Relaxed crystal structures

NaLiSe (P4/nmm), relaxed in r2SCAN:
{"group": "P4/nmm", "origin": 2, "cell": {"a": 4.194, "c": 6.801}, "sites": [["Se", "2c", 0.25, 0.25, 0.2206], ["Li", "2a", 0.75, 0.25, 0], ["Na", "2c", 0.25, 0.25, 0.6505]]}

YbMnSi (P4/nmm), relaxed in r2SCAN:
{"group": "P4/nmm", "origin": 2, "cell": {"a": 4.086, "c": 6.998}, "sites": [["Si", "2c", 0.25, 0.25, 0.2187], ["Mn", "2a", 0.75, 0.25, 0], ["Yb", "2c", 0.25, 0.25, 0.6652]]}
